Relaxed structures from a DFT study of CHCHCHCCH adsorbed on Si-terminated NiSi2(111)

They can include metastable forms and reference structures, such as a clean host or a free molecule. Learned potentials proposed many of the starting structures, and made any amorphous part.

A slab (C5H4Ni36Si72), relaxed in rev-vdW-DF2 with the first 54 atoms held:
117
Lattice="11.5344 0 0 -5.7672 9.9891 0 0 0 27.5" pbc="T T F"
Si 0 2.22 6
Si 3.845 2.22 6
Si 7.69 2.22 6
Si -1.922 5.55 6
Si 1.922 5.55 6
Si 5.767 5.55 6
Si -3.845 8.879 6
Si 0 8.879 6
Si 3.845 8.879 6
Ni 1.922 1.11 6.785
Ni 5.767 1.11 6.785
Ni 9.612 1.11 6.785
Ni 0 4.44 6.785
Ni 3.845 4.44 6.785
Ni 7.69 4.44 6.785
Ni -1.922 7.769 6.785
Ni 1.922 7.769 6.785
Ni 5.767 7.769 6.785
Si 0 0 7.57
Si 3.845 0 7.57
Si 7.69 0 7.57
Si -1.922 3.33 7.57
Si 1.922 3.33 7.57
Si 5.767 3.33 7.57
Si -3.845 6.659 7.57
Si 0 6.659 7.57
Si 3.845 6.659 7.57
Si 1.922 1.11 9.139
Si 5.767 1.11 9.139
Si 9.612 1.11 9.139
Si 0 4.44 9.139
Si 3.845 4.44 9.139
Si 7.69 4.44 9.139
Si -1.922 7.769 9.139
Si 1.922 7.769 9.139
Si 5.767 7.769 9.139
Ni 0 0 9.924
Ni 3.845 0 9.924
Ni 7.69 0 9.924
Ni -1.922 3.33 9.924
Ni 1.922 3.33 9.924
Ni 5.767 3.33 9.924
Ni -3.845 6.659 9.924
Ni 0 6.659 9.924
Ni 3.845 6.659 9.924
Si 0 2.22 10.709
Si 3.845 2.22 10.709
Si 7.69 2.22 10.709
Si -1.922 5.55 10.709
Si 1.922 5.55 10.709
Si 5.767 5.55 10.709
Si -3.845 8.879 10.709
Si 0 8.879 10.709
Si 3.845 8.879 10.709
Si -1.893 3.319 12.276
Si 1.962 3.319 12.272
Si 5.8 3.305 12.274
Si -3.82 6.632 12.278
Si 0.032 6.641 12.279
Si 3.887 6.637 12.274
Si -5.732 9.986 12.269
Si -1.892 9.966 12.273
Si 1.96 9.966 12.271
Ni 7.728 2.196 13.047
Ni 3.898 8.859 13.049
Ni 0.039 2.226 13.077
Ni 3.878 2.192 13.05
Ni -1.894 5.532 13.074
Ni 1.965 5.536 13.061
Ni 5.801 5.514 13.085
Ni -3.824 8.857 13.051
Ni 0.036 8.856 13.067
Si 1.957 1.085 13.837
Si 5.809 1.091 13.845
Si 9.655 1.087 13.836
Si -1.895 7.76 13.834
Si 1.974 7.759 13.828
Si 3.88 4.403 13.871
Si 7.728 4.403 13.871
Si 0.04 4.454 13.86
Si 5.805 7.733 13.863
Si 7.712 2.146 15.424
Si 3.933 2.153 15.424
Si 0.054 2.259 15.432
Si 2.038 5.555 15.435
Si -3.824 8.866 15.431
Si 0.062 8.858 15.449
Si 3.946 8.862 15.425
Si -1.903 5.549 15.465
Si 5.825 5.475 15.484
Ni 1.947 1.105 16.141
Ni 9.697 1.09 16.137
Ni -1.911 7.789 16.112
Ni 2.042 7.78 16.115
Ni 5.823 1.052 16.166
Ni 7.764 4.346 16.181
Ni 3.873 4.356 16.192
Ni 0.07 4.588 16.155
Ni 5.831 7.701 16.176
Si 3.86 0.001 16.896
Si -1.827 3.255 16.918
Si 1.922 3.264 16.928
Si 5.821 3.269 16.929
Si -3.771 6.598 16.92
Si 3.894 6.606 16.915
Si 0.101 6.78 16.888
Si -5.713 9.938 16.889
Si 2.014 9.98 16.893
C 0.715 4.066 18.105
C -0.705 4.016 18.254
C -0.249 7.04 18.674
H 1.207 4.787 18.78
H -0.067 8.063 19.026
C -1.383 4.885 19.173
C -1.014 6.205 19.478
H -2.289 4.494 19.646
H -1.48 6.645 20.369

A slab (C5H4Ni36Si72), relaxed in rev-vdW-DF2 with the first 54 atoms held:
117
Lattice="11.5344 0 0 -5.7672 9.9891 0 0 0 27.5" pbc="T T F"
Si 0 2.22 6
Si 3.845 2.22 6
Si 7.69 2.22 6
Si -1.922 5.55 6
Si 1.922 5.55 6
Si 5.767 5.55 6
Si -3.845 8.879 6
Si 0 8.879 6
Si 3.845 8.879 6
Ni 1.922 1.11 6.785
Ni 5.767 1.11 6.785
Ni 9.612 1.11 6.785
Ni 0 4.44 6.785
Ni 3.845 4.44 6.785
Ni 7.69 4.44 6.785
Ni -1.922 7.769 6.785
Ni 1.922 7.769 6.785
Ni 5.767 7.769 6.785
Si 0 0 7.57
Si 3.845 0 7.57
Si 7.69 0 7.57
Si -1.922 3.33 7.57
Si 1.922 3.33 7.57
Si 5.767 3.33 7.57
Si -3.845 6.659 7.57
Si 0 6.659 7.57
Si 3.845 6.659 7.57
Si 1.922 1.11 9.139
Si 5.767 1.11 9.139
Si 9.612 1.11 9.139
Si 0 4.44 9.139
Si 3.845 4.44 9.139
Si 7.69 4.44 9.139
Si -1.922 7.769 9.139
Si 1.922 7.769 9.139
Si 5.767 7.769 9.139
Ni 0 0 9.924
Ni 3.845 0 9.924
Ni 7.69 0 9.924
Ni -1.922 3.33 9.924
Ni 1.922 3.33 9.924
Ni 5.767 3.33 9.924
Ni -3.845 6.659 9.924
Ni 0 6.659 9.924
Ni 3.845 6.659 9.924
Si 0 2.22 10.709
Si 3.845 2.22 10.709
Si 7.69 2.22 10.709
Si -1.922 5.55 10.709
Si 1.922 5.55 10.709
Si 5.767 5.55 10.709
Si -3.845 8.879 10.709
Si 0 8.879 10.709
Si 3.845 8.879 10.709
Si -1.893 3.31 12.272
Si 1.954 3.317 12.262
Si 5.804 3.306 12.273
Si -3.802 6.644 12.274
Si 3.887 6.639 12.273
Si 0.026 6.656 12.277
Si -5.733 9.962 12.276
Si -1.894 9.972 12.271
Si 1.935 9.964 12.281
Ni 0.035 2.2 13.046
Ni 3.873 2.202 13.039
Ni 1.961 5.539 13.038
Ni 7.723 2.19 13.068
Ni -1.882 5.536 13.072
Ni 5.824 5.523 13.072
Ni -3.799 8.854 13.077
Ni 0.004 8.865 13.109
Ni 3.868 8.858 13.054
Si 1.962 1.095 13.842
Si 9.653 1.084 13.847
Si 0.051 4.419 13.83
Si 3.883 4.419 13.827
Si 5.793 7.753 13.835
Si 5.791 1.103 13.885
Si 7.75 4.399 13.861
Si -1.9 7.746 13.946
Si 1.941 7.756 13.853
Si 7.739 2.146 15.448
Si 0.048 2.202 15.409
Si 3.844 2.18 15.41
Si -1.827 5.539 15.432
Si 2.045 5.511 15.404
Si 5.855 5.497 15.421
Si 3.85 8.831 15.437
Si -3.814 8.901 15.453
Si -0.01 8.875 15.501
Ni 9.665 1.048 16.148
Ni 0.109 4.444 16.13
Ni 3.943 4.407 16.135
Ni 5.778 7.731 16.13
Ni 1.927 1.111 16.157
Ni 5.79 1.135 16.203
Ni 7.873 4.343 16.155
Ni 1.918 7.737 16.152
Ni -1.976 7.744 16.32
Si -1.713 3.234 16.901
Si 2.005 3.336 16.9
Si 5.822 3.379 16.944
Si 0.052 6.609 16.925
Si 3.849 6.632 16.91
Si 7.633 6.63 16.858
Si -5.728 9.932 16.881
Si 3.848 0.058 16.964
Si 1.952 9.964 16.955
C 7.098 4.073 18.137
C 7.791 5.313 18.198
C -1.124 7.28 18.218
H -0.655 8.173 18.664
H 7.496 3.308 18.827
C -2.715 5.501 19.205
C -1.703 6.421 19.236
H 8.705 4.875 20.097
H -1.186 6.494 20.203

A slab (C5H4Ni36Si72), relaxed in rev-vdW-DF2 with the first 54 atoms held:
117
Lattice="11.5344 0 0 -5.7672 9.9891 0 0 0 27.5" pbc="T T F"
Si 0 2.22 6
Si 3.845 2.22 6
Si 7.69 2.22 6
Si -1.922 5.55 6
Si 1.922 5.55 6
Si 5.767 5.55 6
Si -3.845 8.879 6
Si 0 8.879 6
Si 3.845 8.879 6
Ni 1.922 1.11 6.785
Ni 5.767 1.11 6.785
Ni 9.612 1.11 6.785
Ni 0 4.44 6.785
Ni 3.845 4.44 6.785
Ni 7.69 4.44 6.785
Ni -1.922 7.769 6.785
Ni 1.922 7.769 6.785
Ni 5.767 7.769 6.785
Si 0 0 7.57
Si 3.845 0 7.57
Si 7.69 0 7.57
Si -1.922 3.33 7.57
Si 1.922 3.33 7.57
Si 5.767 3.33 7.57
Si -3.845 6.659 7.57
Si 0 6.659 7.57
Si 3.845 6.659 7.57
Si 1.922 1.11 9.139
Si 5.767 1.11 9.139
Si 9.612 1.11 9.139
Si 0 4.44 9.139
Si 3.845 4.44 9.139
Si 7.69 4.44 9.139
Si -1.922 7.769 9.139
Si 1.922 7.769 9.139
Si 5.767 7.769 9.139
Ni 0 0 9.924
Ni 3.845 0 9.924
Ni 7.69 0 9.924
Ni -1.922 3.33 9.924
Ni 1.922 3.33 9.924
Ni 5.767 3.33 9.924
Ni -3.845 6.659 9.924
Ni 0 6.659 9.924
Ni 3.845 6.659 9.924
Si 0 2.22 10.709
Si 3.845 2.22 10.709
Si 7.69 2.22 10.709
Si -1.922 5.55 10.709
Si 1.922 5.55 10.709
Si 5.767 5.55 10.709
Si -3.845 8.879 10.709
Si 0 8.879 10.709
Si 3.845 8.879 10.709
Si -1.889 3.314 12.279
Si 1.95 3.317 12.273
Si 5.801 3.303 12.274
Si -3.803 6.64 12.277
Si 3.89 6.634 12.269
Si 0.031 6.652 12.278
Si -5.743 9.973 12.272
Si -1.895 9.972 12.271
Si 1.946 9.967 12.274
Ni 3.87 2.202 13.047
Ni 3.871 8.849 13.049
Ni -3.817 8.861 13.045
Ni 0.03 2.204 13.069
Ni 7.724 2.193 13.062
Ni -1.88 5.538 13.076
Ni 1.966 5.544 13.053
Ni 5.824 5.514 13.079
Ni 0.023 8.87 13.084
Si 1.959 1.086 13.846
Si 9.651 1.075 13.828
Si 0.055 4.425 13.837
Si 3.88 4.421 13.838
Si 5.799 7.747 13.834
Si 5.791 1.1 13.872
Si 7.759 4.401 13.864
Si -1.899 7.758 13.867
Si 1.948 7.758 13.865
Si 7.747 2.123 15.438
Si 3.85 2.183 15.421
Si 2.011 5.542 15.433
Si 5.886 5.489 15.435
Si 3.89 8.807 15.426
Si -3.813 8.903 15.422
Si 0.06 2.182 15.451
Si -1.821 5.538 15.467
Si 0.014 8.873 15.48
Ni 9.674 1.008 16.116
Ni 0.124 4.424 16.115
Ni 3.942 4.426 16.142
Ni 5.82 7.713 16.135
Ni 1.954 1.097 16.166
Ni 5.791 1.134 16.193
Ni 7.897 4.311 16.162
Ni -1.929 7.758 16.177
Ni 1.942 7.756 16.177
Si -1.755 3.187 16.891
Si 2.028 3.321 16.9
Si 5.82 3.366 16.932
Si 0.021 6.631 16.922
Si 3.882 6.643 16.889
Si 7.689 6.62 16.915
Si -5.712 9.919 16.897
Si -1.893 9.979 16.925
Si 1.96 9.98 16.914
C 7.117 4.014 18.108
C 7.787 5.267 18.251
C -1.357 3.359 18.677
H 7.499 3.229 18.782
H -0.569 2.684 19.034
C -2.654 5.42 19.17
C -1.696 4.442 19.476
H -2.544 6.399 19.647
H -1.081 4.629 20.366

A slab (C5H4Ni36Si72), relaxed in rev-vdW-DF2 with the first 54 atoms held:
117
Lattice="11.5344 0 0 -5.7672 9.9891 0 0 0 27.5" pbc="T T F"
Si 0 2.22 6
Si 3.845 2.22 6
Si 7.69 2.22 6
Si -1.922 5.55 6
Si 1.922 5.55 6
Si 5.767 5.55 6
Si -3.845 8.879 6
Si 0 8.879 6
Si 3.845 8.879 6
Ni 1.922 1.11 6.785
Ni 5.767 1.11 6.785
Ni 9.612 1.11 6.785
Ni 0 4.44 6.785
Ni 3.845 4.44 6.785
Ni 7.69 4.44 6.785
Ni -1.922 7.769 6.785
Ni 1.922 7.769 6.785
Ni 5.767 7.769 6.785
Si 0 0 7.57
Si 3.845 0 7.57
Si 7.69 0 7.57
Si -1.922 3.33 7.57
Si 1.922 3.33 7.57
Si 5.767 3.33 7.57
Si -3.845 6.659 7.57
Si 0 6.659 7.57
Si 3.845 6.659 7.57
Si 1.922 1.11 9.139
Si 5.767 1.11 9.139
Si 9.612 1.11 9.139
Si 0 4.44 9.139
Si 3.845 4.44 9.139
Si 7.69 4.44 9.139
Si -1.922 7.769 9.139
Si 1.922 7.769 9.139
Si 5.767 7.769 9.139
Ni 0 0 9.924
Ni 3.845 0 9.924
Ni 7.69 0 9.924
Ni -1.922 3.33 9.924
Ni 1.922 3.33 9.924
Ni 5.767 3.33 9.924
Ni -3.845 6.659 9.924
Ni 0 6.659 9.924
Ni 3.845 6.659 9.924
Si 0 2.22 10.709
Si 3.845 2.22 10.709
Si 7.69 2.22 10.709
Si -1.922 5.55 10.709
Si 1.922 5.55 10.709
Si 5.767 5.55 10.709
Si -3.845 8.879 10.709
Si 0 8.879 10.709
Si 3.845 8.879 10.709
Si 3.9 0.001 12.267
Si -1.901 3.313 12.282
Si 1.955 3.321 12.272
Si 5.797 3.306 12.281
Si 0.027 6.644 12.285
Si 3.88 6.641 12.277
Si -3.801 6.651 12.282
Si -5.731 9.983 12.274
Si 1.944 9.956 12.271
Ni 0.033 2.211 13.045
Ni -3.773 8.894 13.019
Ni 3.871 2.215 13.073
Ni 7.715 2.17 13.052
Ni -1.894 5.535 13.073
Ni 1.968 5.537 13.057
Ni 5.807 5.521 13.056
Ni 0.025 8.858 13.095
Ni 3.875 8.865 13.054
Si 7.734 4.388 13.842
Si 5.832 7.763 13.753
Si 1.953 1.108 13.868
Si 5.785 1.09 13.889
Si 9.648 1.096 13.857
Si 0.043 4.432 13.853
Si 3.884 4.433 13.877
Si -1.894 7.747 13.898
Si 1.958 7.752 13.869
Si 7.725 2.131 15.44
Si 0.045 2.242 15.414
Si 5.85 5.514 15.425
Si -3.743 8.922 15.384
Si 3.91 8.853 15.424
Si 3.835 2.196 15.463
Si -1.871 5.519 15.48
Si 1.982 5.53 15.457
Si 0.034 8.863 15.491
Ni 5.928 7.763 15.977
Ni 7.798 4.327 16.122
Ni 1.905 1.095 16.196
Ni 5.767 1.105 16.206
Ni 9.669 1.061 16.169
Ni 0.074 4.442 16.159
Ni 3.931 4.449 16.19
Ni -1.909 7.737 16.235
Ni 1.981 7.753 16.171
Si -1.804 3.272 16.899
Si 1.995 3.326 16.936
Si 7.672 6.593 16.944
Si 0.056 6.652 16.917
Si 3.969 6.719 16.91
Si 5.807 3.307 17.013
Si 5.763 9.94 16.978
Si -1.923 9.979 16.953
Si 1.958 9.977 16.959
C 5.938 8.376 17.97
C 7.069 4.187 18.089
C 6.786 5.63 18.334
C 4.974 7.365 18.546
H -4.62 8.378 18.495
H 7.686 3.614 18.792
C 5.609 6.064 18.87
H 4.273 7.724 19.317
H 4.975 5.334 19.391

A slab (C5H4Ni36Si72), relaxed in rev-vdW-DF2 with the first 54 atoms held:
117
Lattice="11.5344 0 0 -5.7672 9.9891 0 0 0 27.5" pbc="T T F"
Si 0 2.22 6
Si 3.845 2.22 6
Si 7.69 2.22 6
Si -1.922 5.55 6
Si 1.922 5.55 6
Si 5.767 5.55 6
Si -3.845 8.879 6
Si 0 8.879 6
Si 3.845 8.879 6
Ni 1.922 1.11 6.785
Ni 5.767 1.11 6.785
Ni 9.612 1.11 6.785
Ni 0 4.44 6.785
Ni 3.845 4.44 6.785
Ni 7.69 4.44 6.785
Ni -1.922 7.769 6.785
Ni 1.922 7.769 6.785
Ni 5.767 7.769 6.785
Si 0 0 7.57
Si 3.845 0 7.57
Si 7.69 0 7.57
Si -1.922 3.33 7.57
Si 1.922 3.33 7.57
Si 5.767 3.33 7.57
Si -3.845 6.659 7.57
Si 0 6.659 7.57
Si 3.845 6.659 7.57
Si 1.922 1.11 9.139
Si 5.767 1.11 9.139
Si 9.612 1.11 9.139
Si 0 4.44 9.139
Si 3.845 4.44 9.139
Si 7.69 4.44 9.139
Si -1.922 7.769 9.139
Si 1.922 7.769 9.139
Si 5.767 7.769 9.139
Ni 0 0 9.924
Ni 3.845 0 9.924
Ni 7.69 0 9.924
Ni -1.922 3.33 9.924
Ni 1.922 3.33 9.924
Ni 5.767 3.33 9.924
Ni -3.845 6.659 9.924
Ni 0 6.659 9.924
Ni 3.845 6.659 9.924
Si 0 2.22 10.709
Si 3.845 2.22 10.709
Si 7.69 2.22 10.709
Si -1.922 5.55 10.709
Si 1.922 5.55 10.709
Si 5.767 5.55 10.709
Si -3.845 8.879 10.709
Si 0 8.879 10.709
Si 3.845 8.879 10.709
Si -1.892 3.309 12.283
Si 1.943 3.309 12.282
Si 5.793 3.316 12.276
Si 0.03 6.639 12.275
Si 3.865 6.642 12.268
Si -3.802 6.658 12.268
Si -5.727 9.969 12.279
Si -1.89 9.973 12.277
Si 1.951 9.966 12.275
Ni 5.803 5.556 13.024
Ni 0.029 2.191 13.069
Ni 3.869 2.204 13.061
Ni 7.713 2.196 13.05
Ni -1.886 5.535 13.055
Ni 1.948 5.53 13.075
Ni 0.034 8.85 13.059
Ni -3.798 8.868 13.093
Ni 3.881 8.853 13.052
Si 5.784 1.08 13.843
Si 9.639 1.081 13.833
Si 3.893 4.427 13.796
Si 7.715 4.428 13.795
Si 1.961 1.101 13.893
Si 0.033 4.411 13.864
Si -1.874 7.741 13.889
Si 1.96 7.747 13.856
Si 5.812 7.758 13.863
Si 7.689 2.16 15.428
Si -1.875 5.515 15.436
Si 5.836 5.545 15.398
Si 3.909 8.826 15.431
Si 0.059 8.86 15.448
Si 0.025 2.157 15.465
Si 3.892 2.201 15.47
Si 1.951 5.501 15.467
Si -3.756 8.862 15.487
Ni 9.629 1.035 16.124
Ni 3.932 4.432 16.052
Ni 7.72 4.404 16.068
Ni 1.974 1.115 16.216
Ni 5.796 1.067 16.158
Ni 0.015 4.373 16.161
Ni -1.823 7.716 16.212
Ni 1.983 7.729 16.158
Ni 5.854 7.755 16.174
Si 9.557 3.223 16.849
Si 5.816 3.32 16.877
Si -3.773 6.598 16.908
Si 3.919 6.635 16.865
Si 1.959 9.942 16.895
Si -5.726 9.973 16.921
Si -1.874 9.955 16.924
Si 1.971 3.37 16.969
Si 0.117 6.631 17
C -0.482 4.544 18.089
C -1.552 3.845 18.517
C 2.335 4.183 18.628
C 0.269 5.648 18.737
H 3.306 3.954 19.078
C 1.642 5.24 19.129
H -2.04 3.896 19.496
H -0.262 6.144 19.568
H 2.098 5.843 19.923
